Relaxed structures: Zn0.3125Cd0.6875Se/Hg0.125Zn0.375Mg0.5Se on InP(001)

Each layer is strained to the substrate's lattice, and an alloy is one quasirandom cell.

Bulk Hg0.125Zn0.375Mg0.5Se, strained in its (001) plane (2 Hg, 8 Mg, 16 Se and 6 Zn atoms), relaxed in r2SCAN+rVV10:
32
Lattice="8.3226 0 0 0 8.3226 0 0 0 11.617" pbc="T T T"
Zn 4.193 4.193 0.718
Mg 8.316 4.195 0.686
Hg 4.186 8.296 0.657
Hg 8.285 8.284 0.663
Se 2.148 4.176 2.109
Se 6.189 4.239 2.176
Se 2.074 0.012 2.263
Se 6.237 8.262 2.336
Mg 2.095 2.123 3.662
Mg 6.23 2.121 3.665
Mg 2.087 6.229 3.662
Zn 6.21 6.217 3.669
Se 0.002 2.091 5.123
Se 8.249 6.228 5.061
Se 4.219 6.288 5.122
Se 4.163 2.014 5.181
Mg 4.182 4.165 6.565
Mg 8.3 4.173 6.575
Zn 4.194 8.29 6.58
Mg 8.303 8.309 6.576
Se 2.085 4.212 7.995
Se 2.155 8.246 7.984
Se 6.173 0.006 8.066
Se 6.234 4.155 8.064
Mg 2.112 2.077 9.4
Zn 6.214 2.096 9.429
Zn 2.111 6.224 9.393
Zn 6.211 6.231 9.397
Se 0.001 6.183 10.685
Se 8.264 2.143 10.77
Se 4.162 6.117 10.781
Se 4.226 2.214 10.86

A superlattice of the two layers (15 Cd, 4 Hg, 12 Mg, 48 Se and 17 Zn atoms), relaxed in r2SCAN:
96
Lattice="8.3226 0 0 0 8.3226 0 0 0 35.6715" pbc="T T T"
Zn 4.203 0.017 0.698
Zn 8.277 0.015 0.682
Zn 8.27 4.147 0.736
Cd 4.213 4.162 0.749
Se 2.076 8.308 1.973
Se 6.243 0.097 2.131
Se 1.966 4.175 2.106
Se 6.353 4.07 2.269
Cd 2.068 2.041 3.629
Zn 6.265 2.049 3.659
Cd 2.058 6.284 3.658
Cd 6.256 6.285 3.715
Se 4.26 2.076 5.109
Se 8.228 2.06 5.141
Se 0.025 6.237 5.312
Se 4.128 6.239 5.278
Cd 0.014 0.047 6.827
Cd 4.128 0.055 6.815
Cd 0.017 4.089 6.837
Cd 4.133 4.099 6.825
Se 6.237 0.005 8.377
Se 6.235 4.16 8.414
Se 2.064 0.117 8.476
Se 2.076 4.035 8.514
Zn 2.051 2.053 9.986
Cd 6.271 2.064 9.997
Cd 2.048 6.257 9.981
Cd 6.272 6.265 9.988
Se 4.051 1.965 11.41
Se 0.108 2.071 11.518
Se 4.167 6.371 11.553
Se 8.313 6.259 11.658
Zn 4.157 0.057 12.948
Zn 0.012 4.125 12.914
Cd 4.165 4.121 12.909
Zn 0.01 0.048 12.969
Se 2.095 0.033 14.309
Se 6.233 0.152 14.338
Se 1.976 4.152 14.343
Se 6.357 4.043 14.366
Cd 6.254 6.262 15.801
Zn 6.265 2.105 15.873
Cd 2.078 6.26 15.893
Cd 2.087 2.088 15.964
Se 8.193 2.147 17.387
Se 4.308 2.233 17.391
Se 8.299 6.187 17.45
Se 4.192 6.118 17.452
Hg 4.213 0.03 18.871
Zn 4.206 4.171 18.949
Hg 8.269 0.02 18.965
Mg 8.286 4.156 18.974
Se 2.157 4.132 20.343
Se 2.106 0.016 20.494
Se 6.17 4.208 20.46
Se 6.214 8.268 20.617
Mg 2.114 2.104 21.923
Mg 2.115 6.208 21.867
Zn 6.211 6.208 21.927
Mg 6.211 2.108 21.961
Se 8.277 6.216 23.284
Se 0.01 2.08 23.378
Se 4.212 6.286 23.372
Se 4.154 2.022 23.463
Mg 4.178 4.181 24.829
Mg 8.305 4.177 24.817
Zn 4.186 8.287 24.839
Mg 8.3 8.281 24.816
Se 2.144 8.244 26.238
Se 6.177 0 26.31
Se 2.082 4.196 26.251
Se 6.238 4.155 26.305
Zn 2.113 6.216 27.635
Zn 6.21 6.228 27.645
Mg 2.115 2.065 27.671
Zn 6.212 2.094 27.678
Se 0.002 6.175 28.925
Se 8.263 2.152 29.016
Se 4.16 6.119 29.035
Se 4.228 2.204 29.126
Hg 8.296 8.283 30.503
Zn 4.187 4.195 30.593
Mg 8.303 4.2 30.552
Hg 4.185 8.285 30.559
Se 2.128 4.185 31.98
Se 6.197 4.249 32.043
Se 2.052 8.315 32.145
Se 6.271 8.253 32.199
Mg 2.063 2.122 33.51
Mg 6.249 2.122 33.5
Mg 2.064 6.215 33.561
Zn 6.261 6.218 33.552
Se 4.165 1.996 34.932
Se 4.236 6.339 34.936
Se 8.307 2.11 35.014
Se 8.241 6.214 35.027
